Relaxed structures from a DFT study of a neutral Si atom on P's site in clean InP(001)-2×4 with mixed dimers

They can include metastable forms and reference structures, such as a clean host or a free molecule. Learned potentials proposed many of the starting structures, and made any amorphous part.

A slab (H24In82P81Si, net moment 1 μB), relaxed in r2SCAN+rVV10 with the first 56 atoms held:
188
Lattice="16.6476 0 0 0 16.6476 0 0 0 27.5" pbc="T T F"
H 0.994 0 6
H 3.168 0 6
H 7.33 0 6
H 9.317 0 6
H 11.492 0 6
H 15.654 0 6
H 3.168 4.162 6
H 5.155 4.162 6
H 7.33 4.162 6
H 11.492 4.162 6
H 13.479 4.162 6
H 15.654 4.162 6
H 0.994 8.324 6
H 3.168 8.324 6
H 7.33 8.324 6
H 9.317 8.324 6
H 11.492 8.324 6
H 15.654 8.324 6
H 3.168 12.486 6
H 5.155 12.486 6
H 7.33 12.486 6
H 11.492 12.486 6
H 13.479 12.486 6
H 15.654 12.486 6
P 2.081 0 6.929
P 6.243 0 6.929
P 10.405 0 6.929
P 14.567 0 6.929
P 2.081 4.162 6.929
P 6.243 4.162 6.929
P 10.405 4.162 6.929
P 14.567 4.162 6.929
P 2.081 8.324 6.929
P 6.243 8.324 6.929
P 10.405 8.324 6.929
P 14.567 8.324 6.929
P 2.081 12.486 6.929
P 6.243 12.486 6.929
P 10.405 12.486 6.929
P 14.567 12.486 6.929
In 2.081 2.081 8.4
In 6.243 2.081 8.4
In 10.405 2.081 8.4
In 14.567 2.081 8.4
In 2.081 6.243 8.4
In 6.243 6.243 8.4
In 10.405 6.243 8.4
In 14.567 6.243 8.4
In 2.081 10.405 8.4
In 6.243 10.405 8.4
In 10.405 10.405 8.4
In 14.567 10.405 8.4
In 2.081 14.567 8.4
In 6.243 14.567 8.4
In 10.405 14.567 8.4
In 14.567 14.567 8.4
P 4.176 2.047 9.877
P 12.513 2.048 9.878
P 0.02 2.111 9.869
P 8.344 2.113 9.87
P 0.02 6.218 9.866
P 8.344 6.216 9.868
P 4.177 6.28 9.877
P 12.512 6.28 9.878
P 0.021 10.428 9.869
P 4.175 10.367 9.876
P 8.344 10.434 9.869
P 12.514 10.369 9.877
P 0.02 14.534 9.866
P 8.344 14.534 9.868
P 4.177 14.6 9.877
P 12.512 14.6 9.878
In 8.369 -0.001 11.308
In 4.187 4.164 11.314
In 12.552 4.165 11.316
In 0.045 8.321 11.319
In 8.369 8.324 11.315
In 4.187 12.482 11.314
In 12.552 12.482 11.315
In 0.045 16.645 11.307
In 4.235 0 11.392
In 12.601 0.001 11.392
In 0.095 4.167 11.361
In 8.419 4.167 11.37
In 4.235 8.325 11.397
In 12.6 8.325 11.397
In 0.095 12.481 11.362
In 8.418 12.485 11.372
P 6.322 0.003 12.828
P 10.464 0.003 12.783
P 2.14 4.171 12.847
P 6.287 4.166 12.771
P 10.5 4.167 12.817
P 14.647 4.172 12.803
P 2.111 8.315 12.831
P 6.321 8.33 12.836
P 10.465 8.331 12.791
P 2.14 12.483 12.847
P 6.285 12.477 12.771
P 10.501 12.477 12.816
P 14.647 12.484 12.804
P 2.107 16.64 12.819
P 14.675 8.316 12.874
P 14.678 16.642 12.862
In 2.091 2.078 14.294
In 6.319 2.104 14.265
In 10.46 2.078 14.266
In 14.688 2.105 14.294
In 2.099 6.243 14.334
In 6.298 6.227 14.268
In 14.681 6.218 14.333
In 10.482 6.254 14.269
In 2.102 10.398 14.31
In 6.322 10.426 14.285
In 10.458 10.4 14.286
In 14.677 10.425 14.31
In 6.295 14.543 14.255
In 14.687 14.541 14.315
In 2.092 14.565 14.316
In 10.485 14.571 14.256
P 4.205 2.097 15.696
P 8.39 2.119 15.739
P 12.574 2.097 15.696
P 4.213 6.223 15.746
P 8.39 6.25 15.706
P 12.568 6.224 15.746
P 4.213 10.417 15.726
P 12.567 10.416 15.726
P 4.203 14.55 15.721
P 8.39 14.533 15.685
P 12.577 14.551 15.721
P 8.39 10.435 15.767
P 0.066 2.09 15.861
P 0.067 6.224 15.903
P 0.066 10.412 15.866
P 0.066 14.556 15.891
In 4.189 0.014 17.13
In 12.605 0.015 17.132
In 8.387 16.623 17.12
In 4.231 4.133 17.214
In 12.539 4.134 17.213
In 8.394 4.211 17.221
In 4.226 8.331 17.168
In 8.388 8.318 17.195
In 12.569 8.331 17.169
In 4.238 12.482 17.213
In 12.531 12.483 17.211
In 8.393 12.523 17.254
In 0.063 0.015 17.372
In 0.07 4.136 17.415
In 0.064 8.334 17.372
In 0.07 12.471 17.398
P 6.291 16.577 18.546
P 10.493 16.579 18.538
P 6.302 8.276 18.636
P 10.483 8.277 18.626
P 6.328 4.191 18.699
P 10.45 4.193 18.707
P 6.317 12.538 18.716
P 10.461 12.539 18.723
P 2.203 0.061 18.831
P 14.582 0.06 18.842
P 2.2 8.363 18.839
P 14.585 8.362 18.85
P 2.211 4.093 18.882
P 14.567 4.092 18.872
P 2.202 12.448 18.872
P 14.576 12.447 18.861
In 3.233 6.239 19.837
In 13.548 6.235 19.837
In 3.236 14.593 19.833
In 13.546 14.589 19.833
In 6.48 2.007 20.026
In 10.3 2.004 20.025
In 3.461 2.055 20.014
In 13.319 2.058 20.015
In 3.396 10.394 19.97
In 13.385 10.396 19.969
In 6.334 10.393 20.137
In 10.448 10.388 20.136
In 6.042 6.23 20.317
In 10.739 6.237 20.316
In 6.049 14.604 20.295
In 10.732 14.611 20.293
In 8.39 15.77 21.344
In 8.389 7.237 21.469
P 8.39 1.658 21.693
Si 8.391 9.849 21.652

A slab (H24In82P81Si, net moment 1 μB), relaxed in r2SCAN+rVV10 with the first 56 atoms held:
188
Lattice="16.6476 0 0 0 16.6476 0 0 0 27.5" pbc="T T F"
H 0.994 0 6
H 3.168 0 6
H 7.33 0 6
H 9.317 0 6
H 11.492 0 6
H 15.654 0 6
H 3.168 4.162 6
H 5.155 4.162 6
H 7.33 4.162 6
H 11.492 4.162 6
H 13.479 4.162 6
H 15.654 4.162 6
H 0.994 8.324 6
H 3.168 8.324 6
H 7.33 8.324 6
H 9.317 8.324 6
H 11.492 8.324 6
H 15.654 8.324 6
H 3.168 12.486 6
H 5.155 12.486 6
H 7.33 12.486 6
H 11.492 12.486 6
H 13.479 12.486 6
H 15.654 12.486 6
P 2.081 0 6.929
P 6.243 0 6.929
P 10.405 0 6.929
P 14.567 0 6.929
P 2.081 4.162 6.929
P 6.243 4.162 6.929
P 10.405 4.162 6.929
P 14.567 4.162 6.929
P 2.081 8.324 6.929
P 6.243 8.324 6.929
P 10.405 8.324 6.929
P 14.567 8.324 6.929
P 2.081 12.486 6.929
P 6.243 12.486 6.929
P 10.405 12.486 6.929
P 14.567 12.486 6.929
In 2.081 2.081 8.4
In 6.243 2.081 8.4
In 10.405 2.081 8.4
In 14.567 2.081 8.4
In 2.081 6.243 8.4
In 6.243 6.243 8.4
In 10.405 6.243 8.4
In 14.567 6.243 8.4
In 2.081 10.405 8.4
In 6.243 10.405 8.4
In 10.405 10.405 8.4
In 14.567 10.405 8.4
In 2.081 14.567 8.4
In 6.243 14.567 8.4
In 10.405 14.567 8.4
In 14.567 14.567 8.4
P 4.175 2.046 9.876
P 12.514 2.047 9.875
P 0.02 2.104 9.869
P 8.343 2.113 9.871
P 0.021 6.218 9.867
P 8.344 6.216 9.869
P 4.176 6.281 9.878
P 12.512 6.283 9.877
P 0.021 10.429 9.87
P 4.174 10.367 9.876
P 8.344 10.435 9.87
P 12.515 10.371 9.875
P 0.022 14.535 9.867
P 8.343 14.534 9.869
P 4.176 14.598 9.878
P 12.512 14.603 9.875
In 4.184 4.163 11.313
In 12.554 4.164 11.308
In 0.05 8.322 11.321
In 8.366 8.325 11.316
In 4.185 12.48 11.317
In 12.559 12.487 11.311
In 0.046 16.641 11.314
In 8.364 16.645 11.309
In 4.228 -0.001 11.392
In 12.601 0.002 11.39
In 0.094 4.162 11.355
In 8.413 4.167 11.371
In 4.232 8.325 11.4
In 12.606 8.329 11.395
In 0.104 12.483 11.364
In 8.414 12.485 11.375
P 6.315 -0.001 12.828
P 10.463 0.007 12.78
P 2.134 4.164 12.843
P 6.28 4.169 12.773
P 10.503 4.163 12.806
P 14.648 4.17 12.798
P 2.111 8.315 12.839
P 6.318 8.331 12.838
P 10.468 8.338 12.785
P 6.28 12.472 12.776
P 10.506 12.488 12.806
P 14.654 12.493 12.8
P 2.108 16.633 12.83
P 14.679 8.321 12.874
P 2.144 12.477 12.859
P 14.674 16.64 12.866
In 10.492 6.254 14.249
In 2.086 2.077 14.299
In 6.306 2.103 14.26
In 10.457 2.081 14.261
In 14.68 2.106 14.292
In 2.09 6.234 14.332
In 6.284 6.231 14.273
In 14.69 6.216 14.325
In 2.111 10.394 14.332
In 6.317 10.421 14.296
In 10.465 10.412 14.272
In 14.701 10.436 14.304
In 6.281 14.54 14.258
In 14.687 14.541 14.324
In 2.097 14.558 14.333
In 10.489 14.575 14.252
P 4.2 2.091 15.704
P 8.381 2.117 15.729
P 12.567 2.101 15.698
P 4.194 6.218 15.749
P 8.399 6.249 15.676
P 12.576 6.227 15.731
P 12.583 10.437 15.703
P 8.402 10.453 15.749
P 4.206 14.523 15.746
P 8.388 14.551 15.673
P 12.573 14.55 15.73
P 4.22 10.385 15.759
P 0.054 2.09 15.861
P 0.062 6.23 15.911
P 0.071 10.414 15.883
P 0.064 14.555 15.901
In 4.183 0.003 17.134
In 12.597 0.018 17.135
In 12.647 8.348 17.127
In 8.382 16.63 17.123
In 4.209 4.134 17.216
In 12.533 4.145 17.206
In 8.381 4.217 17.188
In 4.169 8.293 17.23
In 8.404 8.319 17.161
In 8.39 12.544 17.233
In 12.537 12.478 17.22
In 4.234 12.446 17.25
In 0.057 0.017 17.375
In 0.051 4.136 17.412
In 0.077 8.335 17.398
In 0.089 12.476 17.423
P 10.541 8.303 18.529
P 6.287 16.592 18.548
P 10.484 16.585 18.541
P 6.332 4.173 18.696
P 10.426 4.183 18.686
Si 6.329 8.331 18.658
P 6.336 12.616 18.739
P 10.448 12.552 18.722
P 2.196 0.056 18.835
P 14.573 0.063 18.848
P 2.188 4.069 18.882
P 14.547 4.1 18.881
P 2.166 8.401 18.902
P 14.591 8.381 18.866
P 2.212 12.405 18.899
P 14.572 12.442 18.873
In 3.128 6.24 19.845
In 13.537 6.258 19.827
In 3.208 14.569 19.819
In 13.539 14.584 19.834
In 3.457 2.043 20.019
In 6.472 2.001 20.045
In 10.296 2.005 20.037
In 13.305 2.058 20.012
In 13.354 10.403 20.008
In 10.377 10.367 20.057
In 6.574 10.458 20.06
In 5.942 6.23 20.195
In 10.705 6.272 20.193
In 3.47 10.393 20.166
In 10.724 14.621 20.305
In 6.011 14.662 20.33
In 8.368 7.576 21.164
In 8.379 15.781 21.361
P 8.389 1.673 21.706
P 8.471 10.064 21.736

A slab (H24In82P81Si, net moment 1 μB), relaxed in r2SCAN+rVV10 with the first 56 atoms held:
188
Lattice="16.6476 0 0 0 16.6476 0 0 0 27.5" pbc="T T F"
H 0.994 0 6
H 3.168 0 6
H 7.33 0 6
H 9.317 0 6
H 11.492 0 6
H 15.654 0 6
H 3.168 4.162 6
H 5.155 4.162 6
H 7.33 4.162 6
H 11.492 4.162 6
H 13.479 4.162 6
H 15.654 4.162 6
H 0.994 8.324 6
H 3.168 8.324 6
H 7.33 8.324 6
H 9.317 8.324 6
H 11.492 8.324 6
H 15.654 8.324 6
H 3.168 12.486 6
H 5.155 12.486 6
H 7.33 12.486 6
H 11.492 12.486 6
H 13.479 12.486 6
H 15.654 12.486 6
P 2.081 0 6.929
P 6.243 0 6.929
P 10.405 0 6.929
P 14.567 0 6.929
P 2.081 4.162 6.929
P 6.243 4.162 6.929
P 10.405 4.162 6.929
P 14.567 4.162 6.929
P 2.081 8.324 6.929
P 6.243 8.324 6.929
P 10.405 8.324 6.929
P 14.567 8.324 6.929
P 2.081 12.486 6.929
P 6.243 12.486 6.929
P 10.405 12.486 6.929
P 14.567 12.486 6.929
In 2.081 2.081 8.4
In 6.243 2.081 8.4
In 10.405 2.081 8.4
In 14.567 2.081 8.4
In 2.081 6.243 8.4
In 6.243 6.243 8.4
In 10.405 6.243 8.4
In 14.567 6.243 8.4
In 2.081 10.405 8.4
In 6.243 10.405 8.4
In 10.405 10.405 8.4
In 14.567 10.405 8.4
In 2.081 14.567 8.4
In 6.243 14.567 8.4
In 10.405 14.567 8.4
In 14.567 14.567 8.4
P 4.174 2.047 9.876
P 12.515 2.046 9.875
P 0.021 2.108 9.871
P 8.344 2.113 9.87
P 0.021 6.215 9.867
P 8.344 6.212 9.869
P 4.176 6.278 9.877
P 12.513 6.277 9.877
P 0.021 10.43 9.871
P 4.175 10.368 9.877
P 8.343 10.434 9.871
P 12.514 10.369 9.875
P 0.021 14.538 9.868
P 8.343 14.538 9.868
P 4.176 14.605 9.877
P 12.513 14.601 9.875
In 8.364 0.001 11.313
In 4.183 4.162 11.318
In 12.556 4.16 11.313
In 0.046 8.32 11.317
In 8.363 8.32 11.313
In 4.182 12.486 11.31
In 12.554 12.485 11.31
In 0.05 16.646 11.316
In 4.23 0.004 11.396
In 12.611 0 11.39
In 0.097 4.164 11.364
In 8.414 4.164 11.374
In 4.231 8.323 11.397
In 12.606 8.324 11.39
In 0.099 12.486 11.363
In 8.415 12.488 11.369
P 6.315 0.014 12.832
P 10.472 -0.001 12.772
P 6.281 4.159 12.773
P 10.504 4.154 12.809
P 14.649 4.166 12.806
P 2.108 8.316 12.832
P 6.316 8.321 12.837
P 10.468 8.328 12.778
P 6.279 12.489 12.766
P 10.502 12.484 12.808
P 14.648 12.489 12.799
P 2.109 16.644 12.833
P 2.138 4.17 12.855
P 14.676 8.311 12.873
P 2.143 12.492 12.854
P 14.681 16.642 12.871
In 10.488 6.248 14.246
In 2.097 2.082 14.316
In 6.31 2.108 14.289
In 10.464 2.066 14.262
In 14.697 2.105 14.308
In 2.092 6.244 14.34
In 6.279 6.215 14.274
In 14.687 6.212 14.334
In 2.099 10.402 14.308
In 6.307 10.429 14.262
In 10.458 10.4 14.261
In 14.684 10.426 14.296
In 14.693 14.538 14.322
In 2.103 14.57 14.335
In 6.282 14.555 14.256
In 10.491 14.575 14.251
P 4.202 2.127 15.729
P 8.403 2.102 15.732
P 12.575 2.09 15.702
P 8.399 6.204 15.672
P 12.566 6.209 15.74
P 4.212 10.425 15.725
P 8.383 10.448 15.731
P 12.567 10.412 15.703
P 12.578 14.543 15.726
P 8.389 14.56 15.67
P 4.196 6.207 15.76
P 4.212 14.574 15.75
P 0.068 2.098 15.883
P 0.061 6.225 15.917
P 0.062 10.418 15.863
P 0.068 14.551 15.901
In 12.604 0.007 17.139
In 4.172 8.325 17.148
In 8.374 8.296 17.09
In 12.597 8.327 17.136
In 8.38 16.628 17.146
In 4.198 0.05 17.171
In 12.544 4.126 17.219
In 8.367 4.182 17.232
In 4.235 12.487 17.217
In 8.391 12.543 17.206
In 12.548 12.464 17.202
In 4.209 4.148 17.301
In 0.094 0.009 17.383
In 0.089 4.145 17.447
In 0.06 8.345 17.374
In 0.081 12.466 17.413
P 10.461 8.279 18.537
P 6.307 8.324 18.568
P 6.298 16.563 18.601
P 10.497 16.562 18.551
P 10.448 4.135 18.707
P 10.451 12.541 18.686
P 6.338 12.569 18.699
P 14.592 0.05 18.839
Si 6.35 4.155 18.788
P 2.187 8.406 18.847
P 2.21 0.098 18.854
P 2.175 4.102 18.949
P 14.564 4.082 18.886
P 14.569 8.386 18.855
P 2.217 12.446 18.889
P 14.572 12.419 18.869
In 13.569 6.24 19.812
In 3.224 14.616 19.822
In 13.558 14.574 19.819
In 3.162 6.274 19.886
In 13.336 2.035 20.02
In 3.452 10.405 20.004
In 6.454 10.415 20.042
In 10.313 10.376 20.022
In 13.316 10.4 20.009
In 6.618 1.978 20.089
In 10.349 1.958 20.09
In 3.479 2.076 20.172
In 10.732 6.237 20.169
In 6.008 6.285 20.157
In 6.033 14.595 20.33
In 10.752 14.582 20.293
In 8.429 7.586 21.245
In 8.414 15.688 21.381
P 8.389 10.09 21.692
P 8.478 1.555 21.786

A slab (H24In82P81Si, net moment 1 μB), relaxed in r2SCAN+rVV10 with the first 56 atoms held:
188
Lattice="16.6476 0 0 0 16.6476 0 0 0 27.5" pbc="T T F"
H 0.994 0 6
H 3.168 0 6
H 7.33 0 6
H 9.317 0 6
H 11.492 0 6
H 15.654 0 6
H 3.168 4.162 6
H 5.155 4.162 6
H 7.33 4.162 6
H 11.492 4.162 6
H 13.479 4.162 6
H 15.654 4.162 6
H 0.994 8.324 6
H 3.168 8.324 6
H 7.33 8.324 6
H 9.317 8.324 6
H 11.492 8.324 6
H 15.654 8.324 6
H 3.168 12.486 6
H 5.155 12.486 6
H 7.33 12.486 6
H 11.492 12.486 6
H 13.479 12.486 6
H 15.654 12.486 6
P 2.081 0 6.929
P 6.243 0 6.929
P 10.405 0 6.929
P 14.567 0 6.929
P 2.081 4.162 6.929
P 6.243 4.162 6.929
P 10.405 4.162 6.929
P 14.567 4.162 6.929
P 2.081 8.324 6.929
P 6.243 8.324 6.929
P 10.405 8.324 6.929
P 14.567 8.324 6.929
P 2.081 12.486 6.929
P 6.243 12.486 6.929
P 10.405 12.486 6.929
P 14.567 12.486 6.929
In 2.081 2.081 8.4
In 6.243 2.081 8.4
In 10.405 2.081 8.4
In 14.567 2.081 8.4
In 2.081 6.243 8.4
In 6.243 6.243 8.4
In 10.405 6.243 8.4
In 14.567 6.243 8.4
In 2.081 10.405 8.4
In 6.243 10.405 8.4
In 10.405 10.405 8.4
In 14.567 10.405 8.4
In 2.081 14.567 8.4
In 6.243 14.567 8.4
In 10.405 14.567 8.4
In 14.567 14.567 8.4
P 4.173 2.048 9.877
P 12.516 2.048 9.876
P 0.021 2.11 9.873
P 8.344 2.113 9.869
P 0.021 6.218 9.869
P 8.344 6.215 9.867
P 4.175 6.281 9.877
P 12.513 6.281 9.877
P 0.021 10.426 9.873
P 4.173 10.367 9.876
P 8.344 10.435 9.868
P 12.515 10.369 9.875
P 0.022 14.533 9.87
P 8.344 14.534 9.866
P 4.174 14.599 9.876
P 12.514 14.602 9.875
In 4.176 4.165 11.314
In 12.559 4.164 11.31
In 0.05 8.321 11.328
In 8.363 8.324 11.311
In 4.176 12.481 11.315
In 12.56 12.485 11.309
In 0.049 16.643 11.314
In 8.371 16.645 11.304
In 4.225 -0.001 11.39
In 12.616 0.001 11.389
In 0.099 4.168 11.366
In 8.413 4.167 11.368
In 4.222 8.325 11.4
In 12.61 8.326 11.394
In 0.101 12.479 11.368
In 8.413 12.485 11.37
P 6.318 0 12.815
P 10.475 0.003 12.769
P 6.278 4.167 12.764
P 10.503 4.163 12.802
P 14.649 4.172 12.806
P 2.108 8.314 12.85
P 6.314 8.332 12.828
P 10.466 8.334 12.776
P 6.277 12.476 12.764
P 10.505 12.485 12.8
P 14.65 12.49 12.805
P 2.108 16.637 12.834
P 2.138 4.18 12.862
P 14.677 8.317 12.881
P 2.14 12.472 12.865
P 14.684 16.638 12.876
In 6.311 2.1 14.247
In 10.473 2.075 14.249
In 10.483 6.254 14.241
In 6.288 14.544 14.243
In 10.503 14.575 14.242
In 2.093 2.083 14.302
In 14.694 2.108 14.3
In 6.265 6.23 14.259
In 14.692 6.216 14.34
In 2.106 10.391 14.348
In 6.292 10.425 14.279
In 10.457 10.407 14.26
In 14.689 10.432 14.311
In 14.699 14.534 14.334
In 2.096 14.557 14.332
In 2.095 6.247 14.369
P 4.214 2.096 15.699
P 8.393 2.103 15.703
P 12.575 2.097 15.7
P 8.382 6.24 15.659
P 12.56 6.223 15.732
P 12.561 10.428 15.706
P 8.384 10.46 15.725
P 4.213 14.533 15.73
P 12.58 14.542 15.733
P 8.398 14.554 15.65
P 4.214 6.249 15.778
P 4.22 10.376 15.762
P 0.067 2.096 15.876
P 0.054 6.244 15.936
P 0.053 10.403 15.888
P 0.073 14.542 15.921
In 4.199 0.006 17.125
In 12.607 0.012 17.134
In 8.353 8.325 17.104
In 12.575 8.34 17.133
In 8.394 16.625 17.107
In 4.241 4.141 17.209
In 12.539 4.142 17.205
In 8.389 4.197 17.155
In 4.256 12.457 17.224
In 8.4 12.55 17.207
In 12.54 12.468 17.224
In 4.121 8.319 17.294
In 0.069 0.015 17.379
In 0.075 4.147 17.431
In 0.088 12.449 17.44
In 0.064 8.347 17.452
P 10.445 8.312 18.532
P 6.306 16.582 18.537
P 10.491 16.58 18.535
P 6.335 8.302 18.614
P 6.367 4.173 18.675
P 10.417 4.167 18.674
P 6.362 12.556 18.696
P 10.443 12.559 18.711
P 2.215 0.051 18.834
P 14.582 0.06 18.85
P 2.236 4.031 18.891
P 14.551 4.099 18.89
P 14.514 8.398 18.855
P 2.245 12.437 18.902
P 14.565 12.417 18.891
Si 2.103 8.439 19.054
In 3.078 6.23 19.846
In 13.532 6.257 19.813
In 3.255 14.588 19.822
In 13.55 14.576 19.827
In 3.494 2.014 20.013
In 6.49 2.001 20.032
In 10.303 1.993 20.038
In 13.307 2.05 20.012
In 13.281 10.403 20.031
In 10.689 6.268 20.143
In 3.451 10.411 20.079
In 6.374 10.423 20.12
In 10.281 10.389 20.05
In 5.931 6.224 20.189
In 6.061 14.609 20.282
In 10.739 14.621 20.304
In 8.318 7.583 21.19
In 8.39 15.772 21.349
P 8.396 1.661 21.706
P 8.368 10.068 21.717

A slab (H24In82P81Si, net moment 1 μB), relaxed in r2SCAN+rVV10 with the first 56 atoms held:
188
Lattice="16.6476 0 0 0 16.6476 0 0 0 27.5" pbc="T T F"
H 0.994 0 6
H 3.168 0 6
H 7.33 0 6
H 9.317 0 6
H 11.492 0 6
H 15.654 0 6
H 3.168 4.162 6
H 5.155 4.162 6
H 7.33 4.162 6
H 11.492 4.162 6
H 13.479 4.162 6
H 15.654 4.162 6
H 0.994 8.324 6
H 3.168 8.324 6
H 7.33 8.324 6
H 9.317 8.324 6
H 11.492 8.324 6
H 15.654 8.324 6
H 3.168 12.486 6
H 5.155 12.486 6
H 7.33 12.486 6
H 11.492 12.486 6
H 13.479 12.486 6
H 15.654 12.486 6
P 2.081 0 6.929
P 6.243 0 6.929
P 10.405 0 6.929
P 14.567 0 6.929
P 2.081 4.162 6.929
P 6.243 4.162 6.929
P 10.405 4.162 6.929
P 14.567 4.162 6.929
P 2.081 8.324 6.929
P 6.243 8.324 6.929
P 10.405 8.324 6.929
P 14.567 8.324 6.929
P 2.081 12.486 6.929
P 6.243 12.486 6.929
P 10.405 12.486 6.929
P 14.567 12.486 6.929
In 2.081 2.081 8.4
In 6.243 2.081 8.4
In 10.405 2.081 8.4
In 14.567 2.081 8.4
In 2.081 6.243 8.4
In 6.243 6.243 8.4
In 10.405 6.243 8.4
In 14.567 6.243 8.4
In 2.081 10.405 8.4
In 6.243 10.405 8.4
In 10.405 10.405 8.4
In 14.567 10.405 8.4
In 2.081 14.567 8.4
In 6.243 14.567 8.4
In 10.405 14.567 8.4
In 14.567 14.567 8.4
P 4.174 2.048 9.876
P 12.514 2.048 9.877
P 0.021 2.108 9.87
P 8.345 2.111 9.867
P 0.02 6.218 9.868
P 8.344 6.213 9.867
P 4.176 6.279 9.877
P 12.512 6.28 9.878
P 0.02 10.428 9.871
P 4.174 10.366 9.876
P 8.344 10.433 9.868
P 12.513 10.368 9.877
P 0.021 14.538 9.868
P 8.344 14.535 9.867
P 4.176 14.601 9.878
P 12.512 14.603 9.877
In 8.374 -0.001 11.307
In 4.183 4.163 11.316
In 12.556 4.164 11.315
In 0.047 8.321 11.323
In 8.366 8.321 11.311
In 4.181 12.482 11.312
In 12.55 12.485 11.31
In 0.047 16.646 11.316
In 4.233 0.002 11.393
In 12.606 0.003 11.394
In 0.098 4.165 11.361
In 8.419 4.164 11.367
In 4.228 8.323 11.4
In 12.603 8.325 11.398
In 0.096 12.484 11.361
In 8.414 12.485 11.367
P 6.326 0.008 12.822
P 10.468 0.001 12.785
P 6.287 4.16 12.764
P 10.501 4.159 12.811
P 14.651 4.17 12.803
P 2.109 8.313 12.84
P 6.32 8.326 12.83
P 10.462 8.328 12.787
P 6.282 12.473 12.765
P 10.497 12.479 12.811
P 14.644 12.495 12.797
P 2.111 16.644 12.829
P 14.678 0 12.873
P 2.139 4.173 12.853
P 14.675 8.317 12.877
P 2.138 12.481 12.851
In 6.295 14.546 14.237
In 2.102 2.085 14.307
In 6.326 2.105 14.266
In 10.469 2.076 14.268
In 14.696 2.113 14.307
In 6.284 6.221 14.259
In 10.486 6.247 14.258
In 14.691 6.214 14.336
In 2.1 10.398 14.321
In 6.305 10.419 14.278
In 10.447 10.4 14.275
In 14.673 10.436 14.299
In 14.682 14.542 14.321
In 2.094 14.563 14.319
In 10.491 14.567 14.256
In 2.095 6.241 14.352
P 4.222 2.108 15.705
P 8.399 2.115 15.74
P 12.578 2.103 15.707
P 4.217 6.223 15.748
P 8.385 6.221 15.684
P 12.569 6.214 15.733
P 4.214 10.388 15.733
P 12.557 10.425 15.707
P 8.386 14.54 15.676
P 12.573 14.544 15.737
P 4.216 14.555 15.716
P 8.376 10.431 15.758
P 0.076 2.106 15.874
P 0.061 6.244 15.923
P 0.05 10.419 15.863
P 0.064 14.565 15.894
In 4.202 0.02 17.128
In 12.606 0.017 17.138
In 12.563 8.333 17.131
In 8.394 16.623 17.124
In 4.262 4.146 17.233
In 12.542 4.142 17.227
In 8.409 4.202 17.229
In 4.122 8.309 17.218
In 8.373 8.291 17.153
In 4.246 12.474 17.181
In 8.392 12.528 17.228
In 12.52 12.466 17.222
In 0.066 0.024 17.374
In 0.095 4.154 17.437
In 0.024 8.368 17.41
In 0.042 12.474 17.393
P 10.495 16.576 18.546
P 6.269 8.2 18.587
P 10.475 8.238 18.562
P 6.301 16.561 18.551
P 6.365 4.193 18.723
P 10.455 4.208 18.731
P 6.313 12.531 18.73
P 10.434 12.529 18.732
P 2.212 0.073 18.827
P 14.585 0.063 18.848
P 14.522 8.383 18.834
P 2.219 12.517 18.836
P 2.25 4.068 18.897
P 14.576 4.102 18.883
P 14.558 12.425 18.877
Si 2.111 8.263 18.959
In 13.542 6.246 19.832
In 3.265 14.631 19.827
In 13.554 14.584 19.82
In 3.242 6.188 19.934
In 6.594 10.313 19.949
In 3.276 10.394 19.85
In 3.485 2.045 20.015
In 6.489 1.997 20.034
In 10.309 2.007 20.033
In 13.327 2.068 20.021
In 10.343 10.323 20.044
In 13.32 10.385 20.007
In 10.745 6.271 20.336
In 6.069 14.607 20.328
In 10.748 14.606 20.302
In 6.04 6.214 20.369
In 8.387 7.416 21.345
In 8.418 15.774 21.358
P 8.401 1.657 21.703
P 8.415 9.964 21.685
